Relaxed structures: ScHfN2

Films of ScHfN2 with (11-20) faces were cut to different thicknesses. Each has the bulk's composition, and bare surfaces. Indices refer to the conventional cell of the ordered crystal (R-3m). On the cubic axes of the simpler crystal in which Sc and Hf aren't told apart, (11-20) is of the type {110}. The in-plane lattice was held at the bulk's, and all atoms relaxed.

The (11-20) surface of ScHfN2 (R-3m), 4.8 Å film, relaxed in r2SCAN:
12
Lattice="5.5239 -0.0002 0 -1.84 5.2068 0 0 0 16.1686" pbc="T T F"
Hf 2.762 0 6.547
Sc -0.92 2.603 6.549
N 0.999 1.269 6.594
N 2.685 3.938 6.594
Sc 0 0 8.084
N 3.652 1.283 8.084
Hf 1.842 2.603 8.084
N 0.031 3.924 8.084
Hf 2.762 0 9.621
N 0.999 1.269 9.575
Sc -0.92 2.603 9.62
N 2.685 3.938 9.575

The (11-20) surface of ScHfN2 (R-3m), 4.8 Å film, relaxed in PBEsol:
12
Lattice="5.4903 0 0 -1.8286 5.1745 0 0 0 16.1686" pbc="T T F"
Hf 2.745 0 6.568
N 0.985 1.263 6.586
Sc -0.914 2.587 6.573
N 2.676 3.911 6.586
Sc 0 0 8.084
N 3.635 1.274 8.084
Hf 1.831 2.587 8.084
N 0.027 3.901 8.084
Hf 2.745 0 9.601
N 0.985 1.263 9.583
Sc -0.914 2.587 9.595
N 2.676 3.911 9.583

The (11-20) surface of ScHfN2 (R-3m), 6.3 Å film, relaxed in r2SCAN:
16
Lattice="5.5239 -0.0002 0 -1.84 5.2068 0 0 0 17.7529" pbc="T T F"
Hf 2.762 0 6.636
N 0.977 1.27 6.609
Sc -0.92 2.603 6.557
N 2.707 3.936 6.609
Hf 1.842 2.603 7.944
Sc 0 0 8.01
N 3.658 1.283 7.987
N 0.026 3.923 7.987
Sc -0.92 2.603 9.743
Hf 2.762 0 9.809
N 0.946 1.32 9.766
N 2.738 3.887 9.766
N 3.627 1.333 11.144
Hf 1.842 2.603 11.117
N 0.057 3.874 11.144
Sc 0 0 11.196

The (11-20) surface of ScHfN2 (R-3m), 6.3 Å film, relaxed in PBEsol:
16
Lattice="5.4903 0 0 -1.8286 5.1745 0 0 0 17.7529" pbc="T T F"
N 0.969 1.263 6.59
Sc -0.914 2.587 6.603
N 2.693 3.912 6.59
Hf 2.745 0 6.664
Sc 0 0 8.021
N 3.645 1.278 8.009
Hf 1.831 2.587 7.963
N 0.017 3.896 8.009
N 0.931 1.309 9.744
Sc -0.914 2.587 9.732
N 2.73 3.866 9.744
Hf 2.745 0 9.79
Sc 0 0 11.15
Hf 1.831 2.587 11.089
N 3.607 1.324 11.163
N 0.054 3.85 11.163

The (11-20) surface of ScHfN2 (R-3m), 7.9 Å film, relaxed in r2SCAN:
20
Lattice="5.5239 -0.0002 0 -1.84 5.2068 0 0 0 19.3373" pbc="T T F"
Hf 2.762 0 6.61
N 0.987 1.273 6.59
Sc -0.92 2.603 6.577
N 2.697 3.933 6.59
Sc 0 0 8.024
N 3.661 1.293 8.016
Hf 1.842 2.603 8.003
N 0.023 3.913 8.016
Hf 2.762 0 9.669
N 0.951 1.31 9.669
Sc -0.92 2.603 9.669
N 2.733 3.897 9.669
Sc 0 0 11.313
N 3.661 1.293 11.322
Hf 1.842 2.603 11.335
N 0.023 3.913 11.322
Hf 2.762 0 12.727
N 0.987 1.273 12.747
N 2.697 3.933 12.747
Sc -0.92 2.603 12.761

The (11-20) surface of ScHfN2 (R-3m), 7.9 Å film, relaxed in PBEsol:
20
Lattice="5.4903 0 0 -1.8286 5.1745 0 0 0 19.3373" pbc="T T F"
Hf 2.745 0 6.639
N 0.976 1.266 6.593
Sc -0.914 2.587 6.609
N 2.686 3.908 6.593
Sc 0 0 8.044
N 3.646 1.287 8.029
Hf 1.831 2.587 8.024
N 0.016 3.887 8.029
Hf 2.745 0 9.669
N 0.937 1.301 9.669
Sc -0.914 2.587 9.669
N 2.725 3.873 9.669
Sc 0 0 11.294
N 3.646 1.287 11.308
Hf 1.831 2.587 11.313
N 0.016 3.887 11.308
Hf 2.745 0 12.698
N 0.976 1.266 12.744
Sc -0.914 2.587 12.728
N 2.686 3.908 12.744

The (11-20) surface of ScHfN2 (R-3m), 9.5 Å film, relaxed in r2SCAN:
24
Lattice="5.5239 -0.0002 0 -1.84 5.2068 0 0 0 20.9216" pbc="T T F"
Sc -0.92 2.603 6.518
Hf 2.762 0 6.551
N 0.985 1.272 6.587
N 2.698 3.934 6.587
Sc 0 0 8.008
N 3.652 1.286 8.032
Hf 1.842 2.603 7.972
N 0.032 3.921 8.032
Hf 2.762 0 9.679
N 0.95 1.307 9.67
Sc -0.92 2.603 9.664
N 2.734 3.899 9.67
Hf 1.842 2.603 11.243
Sc 0 0 11.258
N 3.654 1.296 11.251
N 0.03 3.911 11.251
Hf 2.762 0 12.95
N 0.952 1.317 12.89
Sc -0.92 2.603 12.914
N 2.732 3.889 12.89
N 3.618 1.331 14.335
N 0.065 3.876 14.335
Sc 0 0 14.404
Hf 1.842 2.603 14.371

The (11-20) surface of ScHfN2 (R-3m), 9.5 Å film, relaxed in PBEsol:
24
Lattice="5.4903 0 0 -1.8286 5.1745 0 0 0 20.9216" pbc="T T F"
Hf 2.745 0 6.606
N 0.976 1.265 6.593
Sc -0.914 2.587 6.575
N 2.686 3.909 6.593
Sc 0 0 8.035
N 3.64 1.283 8.041
Hf 1.831 2.587 8.005
N 0.022 3.892 8.041
Hf 2.745 0 9.688
N 0.936 1.298 9.673
Sc -0.914 2.587 9.673
N 2.725 3.877 9.673
Sc 0 0 11.248
N 3.64 1.29 11.249
Hf 1.831 2.587 11.233
N 0.022 3.885 11.249
Hf 2.745 0 12.916
N 0.936 1.305 12.88
Sc -0.914 2.587 12.886
N 2.726 3.87 12.88
Sc 0 0 14.346
N 3.6 1.322 14.329
Hf 1.831 2.587 14.316
N 0.061 3.852 14.329
